Relaxed structures: Pm-3m KMgF3(100) on P42/nmc ZrO2(001)

4 cells of KMgF3(100) on 5 of ZrO2(001), with [001] along [120]; the film is strained by +1.8% and +1.8% in the plane and −0.7% along its normal. The learned potential PET-MAD placed the film on the substrate, for up to three pairs of terminations. DFT then relaxed up to 6 Å on each side of the interface, with the rest of the substrate held and the rest of the film rigid, and the same atoms of each slab alone.

The interface (60 F, 20 K, 20 Mg, 70 O and 35 Zr atoms), relaxed in r2SCAN+rVV10:
205
Lattice="3.5958 7.1917 0 -7.1917 3.5958 0 0 0 50.4" pbc="T T F"
O -5.412 3.603 6.648
O -1.817 3.603 6.648
O 1.779 3.603 6.648
O -1.817 7.199 6.648
O 1.779 7.199 6.648
Zr -1.815 1.804 7.595
Zr -5.41 5.4 7.595
Zr -1.815 5.4 7.595
Zr 1.781 5.4 7.595
Zr -1.815 8.995 7.595
O -3.612 1.808 8.533
O -0.016 1.808 8.533
O -3.612 5.404 8.533
O -0.016 5.404 8.533
O -3.612 9 8.533
O -5.41 3.605 9.265
O -1.815 3.605 9.265
O 1.781 3.605 9.265
O -1.815 7.201 9.265
O 1.781 7.201 9.265
Zr -3.615 3.597 10.235
Zr -0.019 3.597 10.235
Zr -3.615 7.193 10.235
Zr -0.019 7.193 10.235
Zr 3.577 7.193 10.235
O -0.006 1.799 11.24
O -3.602 5.395 11.24
O -0.006 5.395 11.24
O -3.602 8.991 11.24
O -0.006 8.991 11.24
O -5.395 3.596 11.845
O -1.799 3.596 11.845
O 1.796 3.596 11.845
O -1.8 7.192 11.845
O 1.796 7.192 11.845
Zr -1.798 1.798 12.854
Zr -5.394 5.394 12.854
Zr -1.798 5.394 12.854
Zr 1.798 5.394 12.854
Zr -1.798 8.99 12.854
O -3.596 1.798 13.896
O 0 1.798 13.896
O -3.596 5.394 13.896
O 0 5.394 13.896
O -3.596 8.99 13.896
O -5.394 3.596 14.414
O -1.798 3.596 14.414
O 1.798 3.596 14.414
O -1.798 7.192 14.414
O 1.798 7.192 14.414
Zr 0 0 15.455
Zr -3.596 3.596 15.455
Zr 0 3.596 15.455
Zr -3.596 7.192 15.455
Zr 0 7.192 15.455
O -3.596 1.798 16.496
O 0 1.798 16.496
O -3.596 5.394 16.496
O 0 5.394 16.496
O -3.596 8.99 16.496
O -5.394 3.596 17.015
O -1.798 3.596 17.015
O 1.798 3.596 17.015
O -1.798 7.192 17.015
O 1.798 7.192 17.015
Zr -1.798 1.798 18.056
Zr -5.394 5.394 18.056
Zr -1.798 5.394 18.056
Zr 1.798 5.394 18.056
Zr -1.798 8.99 18.056
O -3.594 1.803 19.084
O 0.002 1.788 19.061
O -3.588 5.4 19.094
O -0.006 5.421 19.078
O -3.597 9.016 19.069
O -5.37 3.601 19.602
O -1.772 3.608 19.649
O -5.383 7.198 19.638
O -1.805 7.211 19.664
O 1.799 7.215 19.712
Zr -3.582 3.595 20.641
Zr -7.157 3.613 20.65
Zr 0.021 3.635 20.68
Zr -3.614 7.171 20.692
Zr -0.029 7.194 20.666
O 0.147 1.828 21.61
O 0.27 5.432 21.636
O -3.573 8.989 21.643
O -3.455 1.796 21.676
O -3.53 5.369 21.692
O -5.351 3.571 22.168
O -1.699 3.659 22.33
O -5.281 7.188 22.316
O -1.704 7.136 22.354
O 2.082 7.266 22.579
Zr -5.458 5.347 23.191
Zr -1.73 9.017 23.226
Zr 1.907 5.39 23.259
Zr -1.859 1.882 23.442
Zr -1.849 5.365 23.405
O 0.08 2.237 24.209
O 0.115 5.631 24.211
O -3.438 8.642 24.239
O -0.081 8.924 24.241
O -3.698 5.567 24.307
F -5.455 3.686 24.8
F -1.994 3.677 24.943
F -1.743 0.997 25.68
Mg -0.638 2.742 26.088
Mg -4.548 4.878 26.089
Mg 0.456 6.324 26.076
F -1.341 7.262 26.083
Mg -3.19 8.087 26.118
F 2.265 5.494 26.223
F -0.214 4.557 26.612
F 0.937 1.89 26.718
F -3.811 6.462 26.797
F -4.372 4.202 27.921
F -1.308 2.683 28.009
K 3.277 7.315 28.046
F -2.821 8.553 28.004
K -0.177 8.988 27.978
F 0.662 6.589 28.058
K 1.58 3.859 28.248
K -1.942 5.491 28.198
F 0.732 1.912 29.92
F -3.783 6.435 29.935
Mg -1.103 2.8 29.991
Mg -4.65 4.585 29.955
F -0.192 4.626 30.016
F 2.5 5.553 30.031
Mg 0.694 6.454 30.028
F -1.111 7.335 30.013
Mg -2.878 8.271 29.992
F -1.992 1.024 30.073
F -5.574 2.846 30.066
F -2.856 3.736 30.088
K -0.185 0.135 31.97
K -3.781 1.933 31.97
F -1.084 2.832 31.97
K 1.613 3.731 31.97
F -4.68 4.63 31.97
K -1.983 5.529 31.97
F 0.713 6.428 31.97
F -2.882 8.226 31.97
F -1.983 1.034 33.93
F 0.714 1.933 33.93
F -5.579 2.832 33.93
Mg -1.084 2.832 33.93
F -2.882 3.731 33.93
Mg -4.68 4.63 33.93
F -0.185 4.63 33.93
F 2.511 5.529 33.93
F -3.781 6.428 33.93
Mg 0.713 6.428 33.93
F -1.084 7.327 33.93
Mg -2.882 8.226 33.93
K -0.185 0.135 35.891
K -3.781 1.933 35.891
F -1.084 2.832 35.891
K 1.613 3.731 35.891
F -4.68 4.63 35.891
K -1.983 5.529 35.891
F 0.713 6.428 35.891
F -2.882 8.226 35.891
F -1.983 1.034 37.851
F 0.714 1.933 37.851
F -5.579 2.832 37.851
Mg -1.084 2.832 37.851
F -2.882 3.731 37.851
Mg -4.68 4.63 37.851
F -0.185 4.63 37.851
F 2.511 5.529 37.851
F -3.781 6.428 37.851
Mg 0.713 6.428 37.851
F -1.084 7.327 37.851
Mg -2.882 8.226 37.851
K -0.189 0.133 39.803
K -3.785 1.931 39.803
F -1.086 2.833 39.819
K 1.609 3.729 39.803
F -4.682 4.631 39.819
K -1.987 5.527 39.803
F 0.712 6.429 39.819
F -2.884 8.227 39.819
F -1.984 1.036 41.775
F 0.712 1.935 41.777
F -5.58 2.834 41.775
Mg -1.087 2.834 41.795
F -2.884 3.733 41.777
Mg -4.683 4.632 41.795
F -0.186 4.632 41.775
F 2.51 5.531 41.777
F -3.782 6.429 41.775
Mg 0.711 6.429 41.795
F -1.086 7.329 41.777
Mg -2.885 8.227 41.795
K -0.187 0.138 43.658
K -3.783 1.936 43.658
K 1.611 3.734 43.658
K -1.985 5.532 43.658
F -1.089 2.836 43.754
F -4.684 4.634 43.754
F 0.709 6.432 43.754
F -2.886 8.229 43.754

The strained slab of Pm-3m KMgF3(100) alone (60 F, 20 K and 20 Mg atoms), relaxed in r2SCAN+rVV10:
100
Lattice="3.5958 7.1917 0 -7.1917 3.5958 0 0 0 32" pbc="T T F"
F -1.982 1.037 7.131
F 0.717 1.935 7.129
F -5.578 2.835 7.131
F -2.879 3.733 7.129
F -0.184 4.633 7.131
F 2.515 5.531 7.129
F -3.78 6.431 7.131
F -1.081 7.329 7.129
Mg -1.08 2.835 7.236
Mg -4.676 4.633 7.236
Mg 0.718 6.43 7.236
Mg -2.878 8.229 7.236
K -0.181 0.138 9.099
K -3.777 1.936 9.099
K 1.617 3.733 9.099
K -1.979 5.531 9.099
F -1.081 2.834 9.16
F -4.676 4.632 9.16
F 0.717 6.429 9.16
F -2.878 8.227 9.16
F -1.978 1.034 11.117
F 0.719 1.933 11.115
F -5.574 2.832 11.117
Mg -1.078 2.833 11.124
F -2.876 3.731 11.115
Mg -4.673 4.631 11.124
F -0.18 4.63 11.117
F 2.517 5.529 11.115
F -3.776 6.428 11.117
Mg 0.72 6.429 11.124
F -1.078 7.327 11.115
Mg -2.876 8.226 11.124
K -0.179 0.135 13.086
K -3.775 1.933 13.086
F -1.078 2.832 13.086
K 1.619 3.731 13.086
F -4.674 4.63 13.086
K -1.977 5.528 13.086
F 0.72 6.427 13.086
F -2.876 8.225 13.086
F -1.977 1.034 15.046
F 0.72 1.933 15.046
F -5.573 2.832 15.046
Mg -1.078 2.832 15.046
F -2.876 3.731 15.046
Mg -4.674 4.63 15.046
F -0.179 4.63 15.046
F 2.518 5.528 15.046
F -3.775 6.428 15.046
Mg 0.72 6.427 15.046
F -1.078 7.326 15.046
Mg -2.876 8.225 15.046
K -0.179 0.135 17.007
K -3.775 1.933 17.007
F -1.078 2.832 17.007
K 1.619 3.731 17.007
F -4.674 4.63 17.007
K -1.977 5.528 17.007
F 0.72 6.427 17.007
F -2.876 8.225 17.007
F -1.977 1.034 18.967
F 0.72 1.933 18.967
F -5.573 2.832 18.967
Mg -1.078 2.832 18.967
F -2.876 3.731 18.967
Mg -4.674 4.63 18.967
F -0.179 4.63 18.967
F 2.518 5.528 18.967
F -3.775 6.428 18.967
Mg 0.72 6.427 18.967
F -1.078 7.326 18.967
Mg -2.876 8.225 18.967
K -0.182 0.133 20.919
K -3.778 1.931 20.919
F -1.08 2.833 20.936
K 1.615 3.729 20.919
F -4.676 4.631 20.936
K -1.98 5.527 20.919
F 0.718 6.429 20.936
F -2.878 8.227 20.936
F -1.977 1.036 22.891
F 0.719 1.935 22.893
F -5.573 2.834 22.891
Mg -1.081 2.834 22.911
F -2.877 3.733 22.893
Mg -4.677 4.631 22.911
F -0.18 4.631 22.891
F 2.517 5.531 22.893
F -3.775 6.429 22.891
Mg 0.717 6.429 22.911
F -1.079 7.329 22.893
Mg -2.879 8.227 22.911
K -0.18 0.138 24.774
K -3.776 1.936 24.774
K 1.617 3.734 24.774
K -1.978 5.532 24.774
F -1.082 2.836 24.871
F -4.678 4.634 24.871
F 0.716 6.431 24.871
F -2.88 8.229 24.871

The interface (60 F, 20 K, 20 Mg, 70 O and 35 Zr atoms), relaxed in r2SCAN+rVV10:
205
Lattice="3.5958 7.1917 0 -7.1917 3.5958 0 0 0 51.2" pbc="T T F"
O -5.412 3.603 6.623
O -1.817 3.603 6.623
O 1.779 3.603 6.623
O -1.817 7.199 6.623
O 1.779 7.199 6.623
Zr -1.815 1.804 7.571
Zr -5.41 5.4 7.571
Zr -1.815 5.4 7.571
Zr 1.781 5.4 7.571
Zr -1.815 8.995 7.571
O -3.612 1.808 8.508
O -0.016 1.808 8.508
O -3.612 5.404 8.508
O -0.016 5.404 8.508
O -3.612 9 8.508
O -5.41 3.605 9.24
O -1.815 3.605 9.24
O 1.781 3.605 9.24
O -1.815 7.201 9.24
O 1.781 7.201 9.24
Zr -3.615 3.597 10.21
Zr -0.019 3.597 10.21
Zr -3.615 7.193 10.21
Zr -0.019 7.193 10.21
Zr 3.577 7.193 10.21
O -0.006 1.799 11.216
O -3.602 5.395 11.216
O -0.006 5.395 11.216
O -3.602 8.991 11.216
O -0.006 8.991 11.216
O -5.395 3.596 11.82
O -1.799 3.596 11.82
O 1.796 3.596 11.82
O -1.8 7.192 11.82
O 1.796 7.192 11.82
Zr -1.798 1.798 12.83
Zr -5.394 5.394 12.83
Zr -1.798 5.394 12.83
Zr 1.798 5.394 12.83
Zr -1.798 8.99 12.83
O -3.596 1.798 13.871
O 0 1.798 13.871
O -3.596 5.394 13.871
O 0 5.394 13.871
O -3.596 8.99 13.871
O -5.394 3.596 14.389
O -1.798 3.596 14.389
O 1.798 3.596 14.389
O -1.798 7.192 14.389
O 1.798 7.192 14.389
Zr 0 0 15.431
Zr -3.596 3.596 15.431
Zr 0 3.596 15.431
Zr -3.596 7.192 15.431
Zr 0 7.192 15.431
O -3.596 1.798 16.472
O 0 1.798 16.472
O -3.596 5.394 16.472
O 0 5.394 16.472
O -3.596 8.99 16.472
O -5.394 3.596 16.99
O -1.798 3.596 16.99
O 1.798 3.596 16.99
O -1.798 7.192 16.99
O 1.798 7.192 16.99
Zr -1.798 1.798 18.031
Zr -5.394 5.394 18.031
Zr -1.798 5.394 18.031
Zr 1.798 5.394 18.031
Zr -1.798 8.99 18.031
O 0 1.804 19.05
O -3.597 5.395 19.044
O 0.001 5.391 19.044
O -0.001 8.986 19.048
O -3.596 8.983 19.05
O -1.8 3.593 19.64
O -1.801 7.192 19.644
O 1.8 7.194 19.642
O -5.398 3.592 19.651
O 1.796 3.596 19.652
Zr -3.594 3.582 20.648
Zr -0.002 3.582 20.65
Zr -3.595 7.203 20.648
Zr 0.001 7.215 20.647
Zr -0.002 0.001 20.652
O -3.597 1.804 21.623
O 0 1.788 21.629
O -3.604 5.391 21.618
O -0.023 5.401 21.619
O -3.622 8.998 21.632
O -1.8 3.571 22.338
O -1.821 7.228 22.348
O -5.394 3.58 22.388
O 1.768 3.591 22.372
O 1.75 7.211 22.354
Zr -1.813 5.395 23.227
Zr -1.804 1.8 23.316
Zr -5.371 5.386 23.308
Zr 1.713 5.41 23.279
Zr -1.88 8.99 23.344
O 0.022 1.715 24.231
O -3.628 1.824 24.23
O -0.071 5.351 24.237
O -3.55 5.473 24.216
O -3.709 9.047 24.231
K 0.01 0.339 26.843
F -0.98 3.071 26.768
F -4.624 4.8 26.776
F 1.023 6.666 26.764
F -2.516 8.39 26.762
K -3.569 2.146 26.946
K 1.819 3.939 26.892
K -1.75 5.73 26.895
Mg -0.894 3.049 28.728
Mg -4.504 4.837 28.728
F 0.036 4.84 28.733
F 2.744 5.712 28.734
F -3.579 6.63 28.718
Mg 0.953 6.634 28.726
Mg -2.646 8.419 28.724
F -1.764 1.244 28.788
F 0.902 2.162 28.761
F -5.378 3.032 28.797
F -2.692 3.962 28.77
F -0.851 7.51 28.786
K 0.025 0.341 30.721
K -3.571 2.14 30.73
F -0.881 3.058 30.709
K 1.824 3.938 30.723
F -4.48 4.853 30.709
K -1.774 5.735 30.723
F 0.945 6.618 30.708
F -2.675 8.412 30.707
F -1.773 1.241 32.676
F 0.924 2.14 32.676
F -5.369 3.039 32.676
Mg -0.874 3.039 32.676
F -2.672 3.938 32.676
Mg -4.47 4.837 32.676
F 0.025 4.837 32.676
F 2.722 5.736 32.676
F -3.571 6.635 32.676
Mg 0.924 6.635 32.676
F -0.874 7.533 32.676
Mg -2.672 8.432 32.676
K 0.025 0.342 34.637
K -3.571 2.14 34.637
F -0.874 3.039 34.637
K 1.823 3.938 34.637
F -4.47 4.837 34.637
K -1.773 5.736 34.637
F 0.924 6.635 34.637
F -2.672 8.432 34.637
F -1.773 1.241 36.597
F 0.924 2.14 36.597
F -5.369 3.039 36.597
Mg -0.874 3.039 36.597
F -2.672 3.938 36.597
Mg -4.47 4.837 36.597
F 0.025 4.837 36.597
F 2.722 5.736 36.597
F -3.571 6.635 36.597
Mg 0.924 6.635 36.597
F -0.874 7.533 36.597
Mg -2.672 8.432 36.597
K 0.025 0.342 38.557
K -3.571 2.14 38.557
F -0.874 3.039 38.557
K 1.823 3.938 38.557
F -4.47 4.837 38.557
K -1.773 5.736 38.557
F 0.924 6.635 38.557
F -2.672 8.432 38.557
F -1.775 1.242 40.527
F 0.922 2.139 40.529
F -5.371 3.04 40.527
Mg -0.874 3.04 40.519
F -2.673 3.937 40.529
Mg -4.47 4.838 40.519
F 0.023 4.838 40.527
F 2.72 5.735 40.529
F -3.573 6.636 40.527
Mg 0.924 6.636 40.519
F -0.875 7.533 40.529
Mg -2.672 8.434 40.519
K 0.021 0.344 42.547
K -3.575 2.142 42.547
F -0.877 3.04 42.485
K 1.819 3.94 42.547
F -4.473 4.838 42.485
K -1.777 5.738 42.547
F 0.921 6.636 42.485
F -2.675 8.434 42.485
Mg -0.877 3.043 44.409
Mg -4.473 4.841 44.409
Mg 0.92 6.639 44.409
Mg -2.675 8.437 44.409
F -1.778 1.245 44.516
F 0.919 2.141 44.518
F -5.373 3.043 44.516
F -2.677 3.939 44.518
F 0.02 4.841 44.516
F 2.717 5.737 44.518
F -3.576 6.639 44.516
F -0.879 7.535 44.518

The strained slab of Pm-3m KMgF3(100) alone (60 F, 20 K and 20 Mg atoms), relaxed in r2SCAN+rVV10:
100
Lattice="3.5958 7.1917 0 -7.1917 3.5958 0 0 0 32" pbc="T T F"
F -0.876 3.045 7.129
F -4.472 4.843 7.129
F 0.922 6.641 7.129
F -2.674 8.439 7.129
K 0.023 0.348 7.225
K -3.573 2.146 7.225
K 1.821 3.944 7.225
K -1.775 5.742 7.225
F -1.775 1.246 9.11
F 0.922 2.145 9.11
F -5.371 3.045 9.11
Mg -0.876 3.045 9.083
F -2.674 3.943 9.11
Mg -4.471 4.842 9.083
F 0.023 4.842 9.11
F 2.72 5.741 9.11
F -3.573 6.64 9.11
Mg 0.922 6.64 9.083
F -0.876 7.539 9.11
Mg -2.674 8.438 9.083
K 0.024 0.347 11.078
K -3.572 2.145 11.078
F -0.875 3.044 11.063
K 1.822 3.943 11.078
F -4.471 4.842 11.063
K -1.774 5.741 11.078
F 0.923 6.64 11.063
F -2.673 8.438 11.063
F -1.773 1.245 13.031
F 0.924 2.144 13.031
F -5.369 3.043 13.031
Mg -0.874 3.043 13.031
F -2.672 3.942 13.031
Mg -4.47 4.841 13.031
F 0.025 4.841 13.031
F 2.721 5.74 13.031
F -3.571 6.639 13.031
Mg 0.924 6.639 13.031
F -0.874 7.538 13.031
Mg -2.672 8.437 13.031
K 0.025 0.346 14.992
K -3.571 2.144 14.992
F -0.874 3.043 14.992
K 1.823 3.942 14.992
F -4.47 4.841 14.992
K -1.773 5.74 14.992
F 0.924 6.639 14.992
F -2.672 8.437 14.992
F -1.773 1.245 16.952
F 0.924 2.144 16.952
F -5.369 3.043 16.952
Mg -0.874 3.043 16.952
F -2.672 3.942 16.952
Mg -4.47 4.841 16.952
F 0.025 4.841 16.952
F 2.721 5.74 16.952
F -3.571 6.639 16.952
Mg 0.924 6.639 16.952
F -0.874 7.538 16.952
Mg -2.672 8.437 16.952
K 0.025 0.346 18.912
K -3.571 2.144 18.912
F -0.874 3.043 18.912
K 1.823 3.942 18.912
F -4.47 4.841 18.912
K -1.773 5.74 18.912
F 0.924 6.639 18.912
F -2.672 8.437 18.912
F -1.776 1.246 20.883
F 0.922 2.144 20.884
F -5.372 3.044 20.883
Mg -0.874 3.045 20.874
F -2.674 3.942 20.884
Mg -4.47 4.843 20.874
F 0.022 4.842 20.883
F 2.72 5.74 20.884
F -3.574 6.64 20.883
Mg 0.924 6.641 20.874
F -0.876 7.538 20.884
Mg -2.672 8.439 20.874
F -0.877 3.045 22.84
F -4.473 4.843 22.84
F 0.921 6.641 22.84
F -2.675 8.438 22.84
K 0.021 0.349 22.902
K -3.575 2.147 22.902
K 1.819 3.945 22.902
K -1.777 5.743 22.902
Mg -0.878 3.048 24.764
Mg -4.473 4.846 24.764
Mg 0.92 6.644 24.764
Mg -2.676 8.442 24.764
F -1.778 1.25 24.871
F 0.919 2.146 24.873
F -5.374 3.048 24.871
F -2.677 3.943 24.873
F 0.02 4.846 24.871
F 2.716 5.741 24.873
F -3.576 6.644 24.871
F -0.879 7.539 24.873
